Relaxed structures from a DFT study of these cases:
- 1,2,4-triazole adsorbed on bare W(110)
- the reaction triazole → C2H2N3* + H* (by C-H scission; triazole = 1,2,4-triazole) on bare W(110)
- the reaction triazole → C2H3N3* (with its ring open; triazole = 1,2,4-triazole) on bare W(110)
- the reaction triazole → C2H2N3* + H* (by N-H scission; triazole = 1,2,4-triazole) on bare W(110)

They can include metastable forms and reference structures, such as a clean host or a free molecule. Learned potentials proposed many of the starting structures, and made any amorphous part.

A slab (C2H3N3W64), relaxed in r2SCAN+rVV10 with the first 32 atoms held:
72
Lattice="10.9511 0 0 -3.6504 10.3248 0 0 0 25" pbc="T T F"
W 0.913 1.291 6
W 3.65 1.291 6
W 6.388 1.291 6
W 9.126 1.291 6
W 0 3.872 6
W 2.738 3.872 6
W 5.476 3.872 6
W 8.213 3.872 6
W -0.913 6.453 6
W 1.825 6.453 6
W 4.563 6.453 6
W 7.301 6.453 6
W -1.825 9.034 6
W 0.913 9.034 6
W 3.65 9.034 6
W 6.388 9.034 6
W 0 0 8.235
W 2.738 0 8.235
W 5.476 0 8.235
W 8.213 0 8.235
W -0.913 2.581 8.235
W 1.825 2.581 8.235
W 4.563 2.581 8.235
W 7.301 2.581 8.235
W -1.825 5.162 8.235
W 0.913 5.162 8.235
W 3.65 5.162 8.235
W 6.388 5.162 8.235
W -2.738 7.744 8.235
W 0 7.744 8.235
W 2.738 7.744 8.235
W 5.476 7.744 8.235
W 0.9 1.297 10.483
W 3.642 1.295 10.475
W 6.381 1.292 10.481
W 9.116 1.275 10.455
W -0.012 3.877 10.495
W 2.725 3.88 10.483
W 5.474 3.871 10.465
W 8.223 3.87 10.49
W -0.895 6.449 10.493
W 7.316 6.442 10.479
W 1.835 6.465 10.457
W 4.569 6.454 10.472
W -1.828 9.037 10.469
W 0.907 9.041 10.481
W 3.649 9.033 10.482
W 6.388 9.032 10.475
W 2.719 0.013 12.641
W 5.466 0.001 12.648
W 10.942 0.001 12.632
W 4.542 2.584 12.64
W 7.268 2.565 12.613
W 6.377 5.143 12.631
W 3.683 5.17 12.621
W -2.734 7.75 12.632
W 5.481 7.747 12.641
W 0.004 7.779 12.622
W 2.745 7.756 12.622
W 4.556 10.322 12.634
W 10.005 2.536 12.699
W 1.83 2.58 12.658
W 0.984 5.212 12.751
W 9.079 5.182 12.766
C 0.678 3.556 14.496
N -0.779 3.292 14.728
N -1.417 4.608 14.789
N 0.893 4.93 14.837
C -0.35 5.499 14.838
H 1.331 2.872 15.058
H -0.498 6.482 15.265
H -0.979 2.778 15.583

A slab (C2H3N3W64), relaxed in r2SCAN+rVV10 with the first 32 atoms held:
72
Lattice="10.9511 0 0 -3.6504 10.3248 0 0 0 25" pbc="T T F"
W 0.913 1.291 6
W 3.65 1.291 6
W 6.388 1.291 6
W 9.126 1.291 6
W 0 3.872 6
W 2.738 3.872 6
W 5.476 3.872 6
W 8.213 3.872 6
W -0.913 6.453 6
W 1.825 6.453 6
W 4.563 6.453 6
W 7.301 6.453 6
W -1.825 9.034 6
W 0.913 9.034 6
W 3.65 9.034 6
W 6.388 9.034 6
W 0 0 8.235
W 2.738 0 8.235
W 5.476 0 8.235
W 8.213 0 8.235
W -0.913 2.581 8.235
W 1.825 2.581 8.235
W 4.563 2.581 8.235
W 7.301 2.581 8.235
W -1.825 5.162 8.235
W 0.913 5.162 8.235
W 3.65 5.162 8.235
W 6.388 5.162 8.235
W -2.738 7.744 8.235
W 0 7.744 8.235
W 2.738 7.744 8.235
W 5.476 7.744 8.235
W 8.243 3.892 10.443
W 0.905 1.301 10.491
W 3.655 1.283 10.495
W 6.377 1.264 10.48
W 9.12 1.298 10.512
W 0.015 3.864 10.487
W 2.746 3.861 10.481
W 5.477 3.862 10.48
W 1.827 6.444 10.478
W 4.568 6.446 10.469
W -0.908 6.453 10.481
W 7.296 6.463 10.469
W -1.826 9.037 10.478
W 0.893 9.01 10.452
W 3.644 9.023 10.47
W 6.38 9.042 10.473
W 0.005 0.002 12.642
W 2.755 0.005 12.641
W 7.34 2.69 12.613
W 3.679 5.14 12.641
W -1.783 5.206 12.592
W 0.927 5.152 12.649
W 6.401 5.197 12.639
W 2.741 7.725 12.625
W 5.471 7.745 12.637
W -2.732 7.766 12.638
W 0.011 7.754 12.631
W 1.821 2.576 12.654
W 4.572 2.621 12.734
W 1.826 10.267 12.683
W 4.618 10.26 12.725
W 10.029 2.574 12.762
N 6.012 2.177 14.311
N 8.302 2.235 14.485
C 6.364 0.79 14.575
N 7.874 0.823 14.667
C 7.112 3.037 14.67
H 7.026 3.799 15.439
H 5.953 0.412 15.518
H 8.235 0.459 15.548

A slab (C2H3N3W64), relaxed in r2SCAN+rVV10 with the first 32 atoms held:
72
Lattice="10.9511 0 0 -3.6504 10.3248 0 0 0 25" pbc="T T F"
W 0.913 1.291 6
W 3.65 1.291 6
W 6.388 1.291 6
W 9.126 1.291 6
W 0 3.872 6
W 2.738 3.872 6
W 5.476 3.872 6
W 8.213 3.872 6
W -0.913 6.453 6
W 1.825 6.453 6
W 4.563 6.453 6
W 7.301 6.453 6
W -1.825 9.034 6
W 0.913 9.034 6
W 3.65 9.034 6
W 6.388 9.034 6
W 0 0 8.235
W 2.738 0 8.235
W 5.476 0 8.235
W 8.213 0 8.235
W -0.913 2.581 8.235
W 1.825 2.581 8.235
W 4.563 2.581 8.235
W 7.301 2.581 8.235
W -1.825 5.162 8.235
W 0.913 5.162 8.235
W 3.65 5.162 8.235
W 6.388 5.162 8.235
W -2.738 7.744 8.235
W 0 7.744 8.235
W 2.738 7.744 8.235
W 5.476 7.744 8.235
W 0.911 1.288 10.477
W 3.652 1.288 10.476
W 6.389 1.292 10.475
W 9.125 1.291 10.481
W -0.002 3.873 10.476
W 2.737 3.871 10.473
W 5.462 3.883 10.485
W 8.212 3.871 10.476
W 1.84 6.443 10.487
W -0.91 6.453 10.476
W 4.564 6.454 10.473
W 7.304 6.452 10.476
W -1.824 9.033 10.481
W 0.912 9.033 10.476
W 3.648 9.036 10.476
W 6.388 9.034 10.477
W 5.477 -0.001 12.645
W 8.213 0.006 12.644
W 1.813 2.564 12.622
W 4.553 2.561 12.624
W 7.294 2.582 12.643
W 10.034 2.58 12.645
W -1.824 5.163 12.642
W 0.9 5.151 12.628
W 6.403 5.17 12.628
W -2.731 7.747 12.644
W 0.005 7.742 12.644
W 2.743 7.76 12.627
W 5.487 7.758 12.621
W -0.911 10.321 12.65
W 0.001 0.003 12.65
W 3.653 5.168 12.778
N 3.693 5.168 14.979
H 3.003 3.264 15.237
H 4.411 7.046 15.618
N 3.307 4.106 15.727
C 4.052 6.069 15.901
C 3.449 4.404 17.02
N 3.913 5.637 17.162
H 3.209 3.711 17.811

A slab (C2H3N3W64), relaxed in r2SCAN+rVV10 with the first 32 atoms held:
72
Lattice="10.9511 0 0 -3.6504 10.3248 0 0 0 25" pbc="T T F"
W 0.913 1.291 6
W 3.65 1.291 6
W 6.388 1.291 6
W 9.126 1.291 6
W 0 3.872 6
W 2.738 3.872 6
W 5.476 3.872 6
W 8.213 3.872 6
W -0.913 6.453 6
W 1.825 6.453 6
W 4.563 6.453 6
W 7.301 6.453 6
W -1.825 9.034 6
W 0.913 9.034 6
W 3.65 9.034 6
W 6.388 9.034 6
W 0 0 8.235
W 2.738 0 8.235
W 5.476 0 8.235
W 8.213 0 8.235
W -0.913 2.581 8.235
W 1.825 2.581 8.235
W 4.563 2.581 8.235
W 7.301 2.581 8.235
W -1.825 5.162 8.235
W 0.913 5.162 8.235
W 3.65 5.162 8.235
W 6.388 5.162 8.235
W -2.738 7.744 8.235
W 0 7.744 8.235
W 2.738 7.744 8.235
W 5.476 7.744 8.235
W 4.554 6.418 10.443
W 0.929 1.317 10.451
W 3.66 1.292 10.478
W 6.401 1.286 10.48
W 9.135 1.289 10.495
W -0.003 3.871 10.478
W 2.739 3.868 10.481
W 5.488 3.86 10.487
W 8.201 3.876 10.491
W -0.923 6.458 10.473
W 1.814 6.454 10.469
W 7.292 6.457 10.512
W -1.816 9.044 10.47
W 0.921 9.031 10.47
W 3.66 9.037 10.481
W 6.41 9.054 10.48
W 2.756 0.004 12.624
W 1.819 2.567 12.632
W 4.577 2.57 12.649
W 10.04 2.564 12.641
W 0.892 5.149 12.637
W 3.622 5.107 12.592
W 9.124 5.158 12.643
W -0.002 7.748 12.637
W 2.709 7.719 12.64
W 5.387 7.67 12.611
W 1.857 10.305 12.641
W 0.056 0.019 12.683
W 7.304 2.587 12.655
W -2.659 7.714 12.726
W 4.529 10.304 12.734
W 6.391 5.173 12.761
N 5.425 9.094 14.31
N 6.131 6.915 14.485
C 6.85 9.222 14.575
C 4.979 7.772 14.668
N 7.32 7.787 14.667
H 4.229 7.6 15.434
H 7.782 7.569 15.548
H 7.071 9.737 15.517

A slab (C2H3N3W64), relaxed in r2SCAN+rVV10 with the first 32 atoms held:
72
Lattice="10.9511 0 0 -3.6504 10.3248 0 0 0 25" pbc="T T F"
W 0.913 1.291 6
W 3.65 1.291 6
W 6.388 1.291 6
W 9.126 1.291 6
W 0 3.872 6
W 2.738 3.872 6
W 5.476 3.872 6
W 8.213 3.872 6
W -0.913 6.453 6
W 1.825 6.453 6
W 4.563 6.453 6
W 7.301 6.453 6
W -1.825 9.034 6
W 0.913 9.034 6
W 3.65 9.034 6
W 6.388 9.034 6
W 0 0 8.235
W 2.738 0 8.235
W 5.476 0 8.235
W 8.213 0 8.235
W -0.913 2.581 8.235
W 1.825 2.581 8.235
W 4.563 2.581 8.235
W 7.301 2.581 8.235
W -1.825 5.162 8.235
W 0.913 5.162 8.235
W 3.65 5.162 8.235
W 6.388 5.162 8.235
W -2.738 7.744 8.235
W 0 7.744 8.235
W 2.738 7.744 8.235
W 5.476 7.744 8.235
W 0.914 1.29 10.481
W 3.651 1.289 10.476
W 6.387 1.293 10.477
W 9.128 1.293 10.475
W 0 3.872 10.476
W 2.74 3.869 10.476
W 5.476 3.873 10.476
W 8.213 3.873 10.481
W -0.915 6.454 10.476
W 1.824 6.452 10.473
W 4.549 6.463 10.487
W 7.299 6.452 10.475
W -1.824 9.035 10.476
W 0.927 9.024 10.487
W 3.651 9.035 10.473
W 6.39 9.033 10.476
W 0.004 0.001 12.647
W 5.486 0.017 12.629
W 8.227 0.02 12.619
W 1.825 2.574 12.644
W 4.563 2.581 12.643
W 7.3 2.585 12.647
W 10.037 2.579 12.649
W 0.901 5.146 12.619
W 3.645 5.145 12.628
W 6.384 5.166 12.644
W 9.12 5.16 12.644
W -2.738 7.743 12.642
W -0.015 7.733 12.628
W 5.488 7.758 12.629
W -0.907 10.322 12.644
W 2.733 7.736 12.779
N 2.703 7.7 14.98
H 3.817 9.383 15.271
H 1.583 6.02 15.594
N 3.32 8.632 15.745
C 2.155 6.884 15.89
C 3.123 8.348 17.034
N 2.392 7.25 17.158
H 3.52 8.951 17.835

A slab (C2H3N3W64), relaxed in r2SCAN+rVV10 with the first 32 atoms held:
72
Lattice="10.9511 0 0 -3.6504 10.3248 0 0 0 25" pbc="T T F"
W 0.913 1.291 6
W 3.65 1.291 6
W 6.388 1.291 6
W 9.126 1.291 6
W 0 3.872 6
W 2.738 3.872 6
W 5.476 3.872 6
W 8.213 3.872 6
W -0.913 6.453 6
W 1.825 6.453 6
W 4.563 6.453 6
W 7.301 6.453 6
W -1.825 9.034 6
W 0.913 9.034 6
W 3.65 9.034 6
W 6.388 9.034 6
W 0 0 8.235
W 2.738 0 8.235
W 5.476 0 8.235
W 8.213 0 8.235
W -0.913 2.581 8.235
W 1.825 2.581 8.235
W 4.563 2.581 8.235
W 7.301 2.581 8.235
W -1.825 5.162 8.235
W 0.913 5.162 8.235
W 3.65 5.162 8.235
W 6.388 5.162 8.235
W -2.738 7.744 8.235
W 0 7.744 8.235
W 2.738 7.744 8.235
W 5.476 7.744 8.235
W 9.139 1.304 10.449
W 1.81 6.433 10.447
W 0.923 1.286 10.482
W 3.663 1.28 10.478
W 6.392 1.278 10.485
W -0.002 3.866 10.482
W 2.743 3.864 10.481
W 5.474 3.87 10.468
W 8.211 3.879 10.475
W -0.918 6.453 10.473
W 4.556 6.461 10.494
W 7.28 6.465 10.484
W -1.82 9.03 10.469
W 0.929 9.026 10.494
W 3.665 9.031 10.491
W 6.388 9.04 10.484
W 0.044 0.016 12.625
W 8.28 0.077 12.65
W 4.585 2.548 12.648
W -0.904 2.601 12.622
W 1.83 2.57 12.648
W 7.298 2.617 12.613
W 3.645 5.121 12.62
W 6.365 5.148 12.637
W 0.91 5.15 12.625
W 9.123 5.166 12.645
W -0.011 7.722 12.629
W 8.21 7.747 12.634
W -0.896 10.304 12.644
W 2.684 7.666 12.701
W 1.795 10.321 12.727
W 5.482 7.721 12.819
N 2.941 9.496 14.367
C 3.206 8.097 14.739
C 5.214 9.23 14.716
N 4.165 10.216 14.696
N 4.663 7.949 14.751
H 6.079 9.474 15.322
H 7.714 0.542 15.47
H 2.717 7.785 15.661

A slab (C2H3N3W64), relaxed in r2SCAN+rVV10 with the first 32 atoms held:
72
Lattice="10.9511 0 0 -3.6504 10.3248 0 0 0 25" pbc="T T F"
W 0.913 1.291 6
W 3.65 1.291 6
W 6.388 1.291 6
W 9.126 1.291 6
W 0 3.872 6
W 2.738 3.872 6
W 5.476 3.872 6
W 8.213 3.872 6
W -0.913 6.453 6
W 1.825 6.453 6
W 4.563 6.453 6
W 7.301 6.453 6
W -1.825 9.034 6
W 0.913 9.034 6
W 3.65 9.034 6
W 6.388 9.034 6
W 0 0 8.235
W 2.738 0 8.235
W 5.476 0 8.235
W 8.213 0 8.235
W -0.913 2.581 8.235
W 1.825 2.581 8.235
W 4.563 2.581 8.235
W 7.301 2.581 8.235
W -1.825 5.162 8.235
W 0.913 5.162 8.235
W 3.65 5.162 8.235
W 6.388 5.162 8.235
W -2.738 7.744 8.235
W 0 7.744 8.235
W 2.738 7.744 8.235
W 5.476 7.744 8.235
W 0.903 1.293 10.491
W 3.656 1.285 10.486
W 6.401 1.276 10.518
W 9.112 1.301 10.508
W 0.02 3.891 10.452
W 2.751 3.862 10.477
W 5.494 3.853 10.484
W 8.23 3.888 10.46
W 1.821 6.445 10.479
W 4.566 6.445 10.465
W -0.918 6.462 10.479
W 7.299 6.459 10.466
W -1.843 9.044 10.482
W 0.892 9.032 10.465
W 3.625 9.02 10.456
W 6.377 9.049 10.489
W 2.715 0.008 12.643
W -0.886 2.608 12.637
W 1.847 2.582 12.633
W 3.663 5.143 12.635
W -1.822 5.208 12.617
W 0.899 5.152 12.623
W 6.405 5.175 12.624
W -0.009 7.75 12.635
W 2.717 7.686 12.599
W 5.446 7.731 12.623
W 8.187 7.76 12.644
W 0.001 0.006 12.745
W 4.573 2.574 12.667
W 4.533 10.203 12.728
W 1.796 10.284 12.694
W 7.298 2.73 12.831
N 9.509 0.898 13.975
N 6.747 0.105 14.35
C 8.993 2.029 14.595
C 6.566 1.481 14.674
N 7.651 2.314 14.86
H 3.121 9.786 15.135
H 9.661 2.613 15.238
H 5.72 1.735 15.312

A slab (C2H3N3W64), relaxed in r2SCAN+rVV10 with the first 32 atoms held:
72
Lattice="10.9511 0 0 -3.6504 10.3248 0 0 0 25" pbc="T T F"
W 0.913 1.291 6
W 3.65 1.291 6
W 6.388 1.291 6
W 9.126 1.291 6
W 0 3.872 6
W 2.738 3.872 6
W 5.476 3.872 6
W 8.213 3.872 6
W -0.913 6.453 6
W 1.825 6.453 6
W 4.563 6.453 6
W 7.301 6.453 6
W -1.825 9.034 6
W 0.913 9.034 6
W 3.65 9.034 6
W 6.388 9.034 6
W 0 0 8.235
W 2.738 0 8.235
W 5.476 0 8.235
W 8.213 0 8.235
W -0.913 2.581 8.235
W 1.825 2.581 8.235
W 4.563 2.581 8.235
W 7.301 2.581 8.235
W -1.825 5.162 8.235
W 0.913 5.162 8.235
W 3.65 5.162 8.235
W 6.388 5.162 8.235
W -2.738 7.744 8.235
W 0 7.744 8.235
W 2.738 7.744 8.235
W 5.476 7.744 8.235
W 0.903 1.274 10.463
W 3.643 1.293 10.487
W 6.381 1.297 10.478
W 9.12 1.291 10.479
W 0.006 3.865 10.485
W 2.737 3.873 10.491
W 5.474 3.876 10.483
W 8.215 3.87 10.472
W -0.902 6.446 10.477
W 1.833 6.451 10.485
W 4.572 6.469 10.465
W 7.307 6.453 10.482
W -1.821 9.029 10.477
W 0.913 9.033 10.472
W 3.646 9.039 10.479
W 6.385 9.034 10.484
W 5.456 0.014 12.642
W 8.21 0.001 12.644
W 10.944 0.002 12.634
W 7.29 2.599 12.646
W 10.026 2.575 12.641
W -1.785 5.133 12.634
W 6.417 5.16 12.647
W 0.009 7.724 12.634
W 2.733 7.76 12.638
W 5.46 7.755 12.645
W -0.918 10.298 12.633
W 1.788 2.533 12.668
W 4.574 2.585 12.678
W 0.942 5.145 12.708
W 3.671 5.218 12.666
W -2.722 7.741 12.663
H 6.762 6.846 13.731
N 3.358 3.419 14.243
C 2.179 4.264 14.27
N 3.632 3.209 15.581
N 1.844 4.501 15.595
H 4.425 2.64 15.836
C 2.715 3.867 16.32
H 2.74 3.84 17.4

A slab (C2H3N3W64), relaxed in r2SCAN+rVV10 with the first 32 atoms held:
72
Lattice="10.9511 0 0 -3.6504 10.3248 0 0 0 25" pbc="T T F"
W 0.913 1.291 6
W 3.65 1.291 6
W 6.388 1.291 6
W 9.126 1.291 6
W 0 3.872 6
W 2.738 3.872 6
W 5.476 3.872 6
W 8.213 3.872 6
W -0.913 6.453 6
W 1.825 6.453 6
W 4.563 6.453 6
W 7.301 6.453 6
W -1.825 9.034 6
W 0.913 9.034 6
W 3.65 9.034 6
W 6.388 9.034 6
W 0 0 8.235
W 2.738 0 8.235
W 5.476 0 8.235
W 8.213 0 8.235
W -0.913 2.581 8.235
W 1.825 2.581 8.235
W 4.563 2.581 8.235
W 7.301 2.581 8.235
W -1.825 5.162 8.235
W 0.913 5.162 8.235
W 3.65 5.162 8.235
W 6.388 5.162 8.235
W -2.738 7.744 8.235
W 0 7.744 8.235
W 2.738 7.744 8.235
W 5.476 7.744 8.235
W 9.118 1.262 10.449
W 0.898 1.298 10.484
W 3.637 1.296 10.477
W 6.377 1.291 10.481
W -0.017 3.877 10.5
W 2.719 3.88 10.484
W 5.473 3.872 10.465
W 8.221 3.862 10.491
W -0.895 6.446 10.5
W 7.318 6.439 10.481
W 1.839 6.471 10.451
W 4.573 6.455 10.468
W -1.828 9.035 10.469
W 0.905 9.043 10.478
W 3.652 9.034 10.483
W 6.392 9.027 10.472
W 2.732 0.023 12.644
W 4.515 2.6 12.639
W 7.236 2.568 12.626
W 6.372 5.138 12.634
W 3.68 5.177 12.62
W -2.73 7.744 12.631
W 5.484 7.746 12.639
W 0.008 7.796 12.621
W 2.751 7.756 12.617
W 4.575 10.306 12.631
W 7.297 10.32 12.633
W 5.457 0.006 12.671
W 9.989 2.52 12.704
W 1.821 2.586 12.668
W 1.014 5.235 12.742
W 9.061 5.194 12.773
H 6.94 0.871 13.741
C 0.567 3.61 14.474
N -0.855 3.388 14.558
N -1.466 4.638 14.829
N 0.813 4.979 14.808
C -0.436 5.528 14.91
H 1.213 2.887 15.008
H -0.583 6.516 15.322
